Relaxed structures from a DFT study of the gas-phase abstraction RhF6 + SiH3 → RhF5 + SiH3F

They can include metastable forms and fragments. Learned potentials proposed many of the starting structures.

The products' complex (6 F, 3 H, 1 Rh and 1 Si atoms, triplet), relaxed in ωB97X-D3(BJ):
11
pbc="F F F"
Rh -0.358 1.299 0.256
F 0.86 1.739 -1.008
F -1.579 0.564 1.372
F -0.182 2.828 1.191
F -1.706 2.064 -0.747
F -0.496 -0.533 -0.79
F 0.997 0.446 1.224
Si 0.466 -1.863 -0.417
H -0.019 -2.863 -1.389
H 1.857 -1.456 -0.666
H 0.158 -2.225 0.974

The products' complex (6 F, 3 H, 1 Rh and 1 Si atoms, triplet), relaxed in ωB97X-D3(BJ):
11
pbc="F F F"
Rh -1.315 -0.179 0.348
F 0.277 -0.035 -1.035
F -2.619 -0.286 1.586
F -1.522 1.593 0.049
F -2.538 -0.567 -0.979
F -0.846 -1.924 0.451
F -0.011 0.216 1.63
Si 1.868 0.25 -0.565
H 2.245 -0.859 0.324
H 2.573 0.209 -1.861
H 1.89 1.584 0.053
